Relaxed point defects in MgSe2 (Pa-3)

Each is one defect in a periodic cell, named by the atoms that it adds and removes. Nearby atoms may have rearranged, and its site needn't be the most stable one. Unless it was free, the lattice is the bulk crystal's, which may come from another functional.

Mg in place of one Se atom (Mg17Se31, charge -5, atomic moments summing to 0.6 μB), loosely relaxed in r2SCAN+rVV10:
48
Lattice="6.4429 -6.4429 -6.4429 6.4429 6.4429 -6.4429 6.4429 -6.4429 6.4429" pbc="T T T"
Mg 9.707 0.067 -9.572
Mg 12.83 -3.24 -9.354
Se 10.444 -2.321 -8.859
Se 9.006 0.56 -7.06
Se 15.353 -5.713 -7.038
Se 13.704 -2.459 -7.021
Se 7.208 3.714 -7.007
Mg 12.607 -6.207 -6.392
Mg 9.603 -2.695 -6.447
Mg 6.557 -0.251 -6.287
Mg 9.624 2.964 -6.332
Se 10.843 -0.405 -5.725
Se 16.729 -7.026 -5.591
Se 5.836 2.373 -5.602
Se 10.944 -4.269 -4.956
Se 8.002 -1.564 -4.335
Se 13.347 -0.817 -4.165
Se 7.125 -7.083 -4.023
Se 13.574 -7.091 -3.961
Se 15.261 -3.964 -3.91
Se 8.924 2.467 -3.813
Mg 5.704 -2.329 -3.729
Mg 9.872 -6.57 -3.472
Mg 9.012 -3.577 -3.155
Mg 12.675 -3.316 -3.17
Mg 3.345 0.093 -3.226
Mg 9.802 -0.016 -3.116
Se 5.808 -5.49 -2.799
Se 10.467 -9.031 -2.638
Se 3.571 -2.609 -2.363
Se 5.743 0.7 -2.417
Se 12.255 -5.959 -2.315
Se 10.688 -2.174 -2.044
Se 9.044 -5.369 -1.349
Se 13.534 -9.157 -0.967
Se 2.381 0.48 -0.772
Se 7.076 -2.289 -0.725
Mg 6.796 -6.366 -0.476
Mg 12.795 -0.232 -0.121
Mg 9.679 -9.552 -0.024
Mg 9.677 -3.201 0.052
Se 5.822 -3.95 0.447
Se 12.239 -10.524 0.489
Se 3.804 -0.96 0.489
Se 10.692 -7.393 1.011
Se 8.914 -4.072 2.329
Mg 6.527 -3.296 2.931
Se 5.9 -5.71 3.828

Se in place of one Mg atom (Mg15Se33, charge -2), loosely relaxed in r2SCAN+rVV10:
48
Lattice="6.4429 -6.4429 -6.4429 6.4429 6.4429 -6.4429 6.4429 -6.4429 6.4429" pbc="T T T"
Se 13.526 -0.723 -10.394
Mg 12.888 -3.185 -9.69
Mg 9.644 0.073 -9.471
Se 12.22 0.66 -8.971
Se 10.35 -2.531 -8.938
Se 13.58 -2.597 -7.167
Se 7.379 3.596 -7.158
Se 7.131 -2.509 -7.108
Se 15.196 -5.738 -6.994
Se 9.005 0.726 -6.998
Mg 12.902 -0.072 -6.51
Mg 12.767 -6.434 -6.41
Mg 9.607 -3.335 -6.374
Mg 6.447 0.013 -6.428
Se 5.8 2.523 -5.757
Se 12.185 -3.877 -5.71
Se 10.377 -0.798 -5.748
Se 16.371 -7.169 -5.507
Se 13.59 -7.016 -3.862
Se 9.015 -3.901 -3.865
Se 15.459 -3.901 -3.891
Se 7.163 -0.683 -3.874
Se 9.024 2.508 -3.872
Mg 9.547 -6.404 -3.265
Mg 6.524 -3.275 -3.284
Mg 12.992 -9.503 -3.219
Mg 12.911 -3.24 -3.169
Mg 3.284 -0.017 -3.196
Mg 9.653 0.024 -3.17
Se 10.389 -8.977 -2.524
Se 12.083 -5.763 -2.484
Se 3.963 -2.556 -2.509
Se 5.752 0.709 -2.547
Se 10.55 -2.237 -2.33
Se 11.829 -0.285 -0.972
Se 9.018 -5.736 -0.681
Se 7.111 -2.528 -0.724
Se 2.536 0.645 -0.736
Mg 9.702 -9.684 0.014
Mg 9.668 -3.208 -0.01
Mg 3.358 -3.258 0.07
Se 12.18 -10.3 0.698
Se 10.388 -7.154 0.663
Se 5.839 -3.931 0.713
Se 3.884 -0.698 0.685
Se 7.349 -7.218 2.326
Se 9.024 -3.914 2.538
Se 5.893 -5.687 3.457

Se in place of one Mg atom (Mg15Se33, charge -4), loosely relaxed in r2SCAN+rVV10:
48
Lattice="6.4429 -6.4429 -6.4429 6.4429 6.4429 -6.4429 6.4429 -6.4429 6.4429" pbc="T T T"
Se 13.522 -0.711 -10.323
Mg 12.872 -3.167 -9.644
Mg 9.644 0.191 -9.338
Se 10.35 -2.498 -8.913
Se 7.357 3.398 -7.18
Se 13.594 -2.588 -7.128
Se 7.15 -2.481 -7.1
Se 8.764 1.047 -7.016
Mg 12.806 -0.111 -6.37
Mg 9.672 -3.334 -6.325
Se 12.269 -4.031 -5.77
Se 10.42 -0.919 -5.787
Se 10.403 -7.104 -5.734
Se 5.702 2.527 -5.699
Se 16.3 -7.186 -5.512
Se 13.921 -7.003 -4.097
Se 7.122 -0.634 -4.011
Se 8.999 -3.883 -3.891
Se 15.41 -3.834 -3.908
Se 8.967 2.542 -3.845
Mg 9.682 -0.092 -3.405
Mg 6.554 -3.228 -3.344
Mg 13.072 -9.327 -3.235
Mg 9.543 -6.324 -3.22
Mg 12.785 -3.403 -3.21
Mg 3.24 -0.001 -3.168
Se 5.762 0.705 -2.579
Se 10.365 -8.911 -2.536
Se 11.967 -5.807 -2.469
Se 5.783 -5.727 -2.488
Se 3.962 -2.531 -2.508
Se 10.653 -2.237 -2.242
Se 7.095 -2.496 -0.908
Se 12.132 -0.783 -0.793
Se 2.576 0.647 -0.71
Se 8.992 0.728 -0.741
Se 8.869 -5.772 -0.611
Mg 12.776 -6.384 -0.074
Mg 9.5 -3.209 -0.087
Mg 6.523 -0.089 -0.111
Mg 9.718 -9.658 -0.009
Mg 3.536 -3.238 0.185
Se 12.182 -10.34 0.629
Se 10.302 -7.137 0.713
Se 5.88 -4.077 1.028
Se 7.181 -7.151 2.548
Se 9.051 -3.908 2.539
Se 5.688 -5.477 3.38

Se in place of one Mg atom (Mg15Se33, charge -1, atomic moments summing to 0.6 μB), loosely relaxed in r2SCAN+rVV10:
48
Lattice="6.4429 -6.4429 -6.4429 6.4429 6.4429 -6.4429 6.4429 -6.4429 6.4429" pbc="T T T"
Se 13.544 -0.704 -10.38
Mg 12.905 -3.173 -9.675
Mg 9.656 0.086 -9.484
Se 10.358 -2.519 -8.963
Se 15.325 -5.75 -7.066
Se 13.598 -2.571 -7.148
Se 7.138 -2.497 -7.112
Se 7.3 3.673 -7.139
Se 8.988 0.727 -7.026
Mg 12.901 -0.042 -6.511
Mg 12.824 -6.43 -6.448
Mg 9.629 -3.308 -6.414
Se 10.358 -7.121 -5.756
Se 10.374 -0.751 -5.764
Se 5.777 2.509 -5.75
Se 12.199 -3.887 -5.739
Se 16.408 -7.199 -5.517
Se 13.608 -7.013 -3.889
Se 9.006 -3.887 -3.878
Se 15.438 -3.89 -3.881
Se 7.142 -0.683 -3.89
Se 9.021 2.511 -3.871
Mg 9.578 -6.426 -3.257
Mg 6.483 -3.254 -3.28
Mg 12.992 -9.487 -3.225
Mg 12.882 -3.26 -3.201
Mg 3.265 0.004 -3.173
Mg 9.654 -0.018 -3.238
Se 10.398 -8.982 -2.523
Se 5.778 -5.764 -2.531
Se 12.114 -5.76 -2.498
Se 3.937 -2.536 -2.502
Se 5.761 0.717 -2.548
Se 10.456 -2.382 -2.41
Se 11.968 -0.468 -0.811
Se 9.004 -5.752 -0.683
Se 7.111 -2.53 -0.714
Se 2.537 0.661 -0.709
Mg 9.717 -9.668 0.025
Mg 12.874 -6.451 0.01
Mg 9.639 -3.247 -0.011
Mg 3.348 -3.225 0.076
Se 12.198 -10.313 0.68
Se 10.363 -7.14 0.694
Se 5.824 -3.923 0.719
Se 7.25 -7.187 2.393
Se 9.012 -3.911 2.542
Se 5.861 -5.672 3.572

Se in place of one Mg atom (Mg15Se33, charge -3, atomic moments summing to 0.6 μB), loosely relaxed in r2SCAN+rVV10:
48
Lattice="6.4429 -6.4429 -6.4429 6.4429 6.4429 -6.4429 6.4429 -6.4429 6.4429" pbc="T T T"
Se 13.523 -0.712 -10.372
Mg 12.882 -3.173 -9.675
Mg 9.637 0.125 -9.432
Se 10.345 -2.519 -8.949
Se 13.573 -2.563 -7.155
Se 7.459 3.386 -7.226
Se 15.322 -5.703 -7.063
Se 8.979 0.788 -6.961
Mg 9.612 -3.339 -6.381
Mg 12.838 -0.03 -6.446
Se 10.37 -7.121 -5.757
Se 12.21 -3.93 -5.753
Se 10.364 -0.86 -5.753
Se 5.779 2.559 -5.761
Se 16.262 -7.181 -5.46
Se 7.145 -0.631 -3.965
Se 13.643 -6.979 -3.891
Se 9.034 -3.882 -3.885
Se 15.45 -3.877 -3.906
Se 8.979 2.519 -3.836
Mg 12.971 -9.47 -3.253
Mg 9.535 -6.377 -3.263
Mg 6.564 -3.225 -3.288
Mg 9.652 -0.029 -3.259
Mg 12.878 -3.278 -3.226
Mg 3.269 -0.022 -3.199
Se 5.75 0.719 -2.581
Se 10.363 -8.949 -2.52
Se 12.033 -5.776 -2.498
Se 5.778 -5.748 -2.522
Se 3.964 -2.551 -2.498
Se 10.616 -2.248 -2.286
Se 7.166 -2.432 -0.875
Se 12.01 -0.5 -0.884
Se 13.567 -8.936 -0.688
Se 8.962 -5.733 -0.664
Se 2.557 0.642 -0.736
Mg 9.709 -9.657 0.009
Mg 12.856 -6.388 -0.031
Mg 9.55 -3.18 -0.045
Mg 6.434 -0.045 -0.049
Mg 3.459 -3.256 0.155
Se 12.186 -10.29 0.69
Se 10.362 -7.135 0.666
Se 5.77 -4.07 0.923
Se 7.291 -7.206 2.383
Se 9.008 -3.911 2.535
Se 5.832 -5.718 3.611

Se in place of one Mg atom (Mg35Se73, charge +2), relaxed in r2SCAN+rVV10:
108
Lattice="0 -6.4429 -12.8858 -12.8858 0 6.4429 -6.4429 12.8858 0" pbc="T T T"
Se -3.886 -3.905 -10.377
Se -5.754 -0.684 -10.357
Se -3.926 2.557 -10.352
Se -5.778 5.779 -10.334
Mg -6.436 -3.212 -9.673
Mg -3.228 0.008 -9.658
Mg -6.465 3.165 -9.623
Mg -9.706 6.464 -9.603
Se -7.115 -5.749 -8.97
Se -8.985 -2.554 -8.958
Se -2.517 -2.538 -8.994
Se -7.137 0.662 -8.97
Se -8.983 3.932 -8.99
Se -7.137 7.162 -9
Se -10.327 -5.773 -7.117
Se -12.172 -2.556 -7.14
Se -5.755 -2.538 -7.137
Se -10.355 0.689 -7.134
Se -3.902 0.686 -7.128
Se -12.205 3.919 -7.133
Se -5.751 3.919 -7.132
Se -10.352 7.145 -7.109
Mg -9.628 -3.155 -6.398
Mg -3.226 -3.21 -6.45
Mg -12.879 0.028 -6.441
Mg -6.434 0.002 -6.444
Mg -16.049 3.181 -6.422
Mg -9.672 3.231 -6.443
Mg -3.221 3.222 -6.443
Mg -12.863 6.445 -6.437
Mg -6.435 6.436 -6.414
Se -13.559 -3.884 -5.773
Se -7.128 -3.914 -5.765
Se -2.524 -0.683 -5.757
Se -7.133 2.54 -5.775
Se -8.964 5.765 -5.762
Se -7.143 8.968 -5.785
Se -15.411 -0.671 -5.75
Se -8.965 -0.646 -5.746
Se -13.552 2.544 -5.741
Se -15.441 5.75 -5.731
Se -10.34 -3.895 -3.905
Se -12.207 -0.68 -3.921
Se -5.788 -0.699 -3.915
Se -10.349 2.544 -3.915
Se -3.895 2.515 -3.902
Se -12.2 5.755 -3.912
Se -5.746 5.753 -3.891
Se -10.349 8.968 -3.921
Mg -3.283 -0.047 -3.254
Mg -6.491 9.626 -3.277
Mg -12.838 -3.182 -3.165
Mg -6.443 -3.221 -3.221
Mg -9.669 0.017 -3.214
Mg -12.875 3.227 -3.207
Mg -6.453 3.217 -3.235
Mg -9.66 6.426 -3.228
Mg -16.047 6.491 -3.189
Se -13.582 0.691 -2.551
Se -8.98 -2.524 -2.521
Se -7.129 0.69 -2.53
Se -15.434 3.929 -2.541
Se -8.98 3.9 -2.527
Se -13.541 7.143 -2.527
Se -7.122 7.124 -2.521
Se -8.989 10.339 -2.538
Se -12.186 -2.524 -0.657
Se -10.365 0.679 -0.68
Se -3.887 0.694 -0.712
Se -12.196 3.904 -0.668
Se -5.777 3.9 -0.702
Se -16.805 7.127 -0.686
Se -10.363 7.09 -0.697
Se -3.917 7.116 -0.692
Se -5.769 10.328 -0.67
Se -12.201 10.358 -0.677
Mg -12.894 0.007 -0.029
Mg -6.466 -0.001 -0.006
Se -0.001 0 0
Mg -9.657 3.213 0.001
Mg -3.279 3.263 -0.021
Mg -12.895 6.442 0.001
Mg -6.449 6.416 -0.001
Mg -9.701 9.598 -0.045
Mg -16.102 9.654 0.007
Se -8.977 -0.7 0.667
Se -13.577 2.525 0.69
Se -7.124 2.525 0.69
Se -15.427 5.758 0.686
Se -8.974 5.755 0.692
Se -13.574 8.982 0.695
Se -7.157 9.001 0.698
Se -9.002 12.217 0.675
Se -10.346 2.512 2.548
Se -12.191 5.783 2.527
Se -10.343 8.998 2.516
Se -12.212 12.193 2.527
Se -12.191 -0.718 2.557
Se -16.812 8.982 2.552
Mg -9.623 -0.019 3.162
Mg -12.864 3.28 3.181
Mg -16.101 6.436 3.216
Mg -9.664 6.444 3.222
Mg -12.892 9.657 3.23
Se -13.551 0.665 3.892
Se -15.402 3.888 3.91
Se -13.574 7.128 3.915
Se -15.442 10.349 3.934
